Relaxed structures: GdAgOSe

Biaxial strain was applied to GdAgOSe in the (001) plane. Positive strain is tensile. Indices refer to the conventional cell of the ordered crystal (P4/nmm). The atoms and the rest of the lattice relaxed, so that the only stress is the imposed one.

GdAgOSe (P4/nmm), spin-polarized, unstable to distortion according to a learned potential, relaxed in mBEEF (VASP):
{"group": "P4/nmm", "origin": 2, "cell": {"a": 3.983, "c": 9.443}, "sites": [["Ag", "2a", 0.25, 0.75, 0], ["Gd", "2c", 0.25, 0.25, 0.6186], ["O", "2b", 0.25, 0.75, 0.5], ["Se", "2c", 0.25, 0.25, 0.2047]]}

GdAgOSe (P4/nmm), +1.5% biaxial strain in the (001) plane, spin-polarized, relaxed in PBEsol (VASP):
{"group": "P4/nmm", "origin": 2, "cell": {"a": 4.006, "c": 9.03}, "sites": [["Ag", "2a", 0.25, 0.75, 0], ["Gd", "2c", 0.25, 0.25, 0.6219], ["O", "2b", 0.25, 0.75, 0.5], ["Se", "2c", 0.25, 0.25, 0.2066]]}

GdAgOSe (P4/nmm), +1.5% biaxial strain in the (001) plane, spin-polarized, relaxed in r2SCAN (VASP):
{"group": "P4/nmm", "origin": 2, "cell": {"a": 4.038, "c": 9.274}, "sites": [["Ag", "2a", 0.25, 0.75, 0], ["Gd", "2c", 0.25, 0.25, 0.6189], ["O", "2b", 0.25, 0.75, 0.5], ["Se", "2c", 0.25, 0.25, 0.2062]]}

GdAgOSe (P4/nmm), +3% biaxial strain in the (001) plane, spin-polarized, relaxed in PBEsol (VASP):
{"group": "P4/nmm", "origin": 2, "cell": {"a": 4.065, "c": 8.867}, "sites": [["Ag", "2a", 0.25, 0.75, 0], ["Gd", "2c", 0.25, 0.25, 0.6206], ["O", "2b", 0.25, 0.75, 0.5], ["Se", "2c", 0.25, 0.25, 0.2062]]}

GdAgOSe (P4/nmm), +3% biaxial strain in the (001) plane, spin-polarized, relaxed in r2SCAN (VASP):
{"group": "P4/nmm", "origin": 2, "cell": {"a": 4.098, "c": 9.122}, "sites": [["Ag", "2a", 0.25, 0.75, 0], ["Gd", "2c", 0.25, 0.25, 0.6175], ["O", "2b", 0.25, 0.75, 0.5], ["Se", "2c", 0.25, 0.25, 0.2058]]}

GdAgOSe (P4/nmm), +4.5% biaxial strain in the (001) plane, spin-polarized, relaxed in PBEsol (VASP):
{"group": "P4/nmm", "origin": 2, "cell": {"a": 4.125, "c": 8.697}, "sites": [["Ag", "2a", 0.25, 0.75, 0], ["Gd", "2c", 0.25, 0.25, 0.619], ["O", "2b", 0.25, 0.75, 0.5], ["Se", "2c", 0.25, 0.25, 0.2058]]}

GdAgOSe (P4/nmm), +4.5% biaxial strain in the (001) plane, spin-polarized, relaxed in r2SCAN (VASP):
{"group": "P4/nmm", "origin": 2, "cell": {"a": 4.157, "c": 8.966}, "sites": [["Ag", "2a", 0.25, 0.75, 0], ["Gd", "2c", 0.25, 0.25, 0.6158], ["O", "2b", 0.25, 0.75, 0.5], ["Se", "2c", 0.25, 0.25, 0.2053]]}

GdAgOSe (P4/nmm), +4.5% biaxial strain in the (001) plane, spin-polarized, relaxed in mBEEF (VASP):
{"group": "P4/nmm", "origin": 2, "cell": {"a": 4.161, "c": 9.029}, "sites": [["Ag", "2a", 0.25, 0.75, 0], ["Gd", "2c", 0.25, 0.25, 0.6143], ["O", "2b", 0.25, 0.75, 0.5], ["Se", "2c", 0.25, 0.25, 0.2028]]}
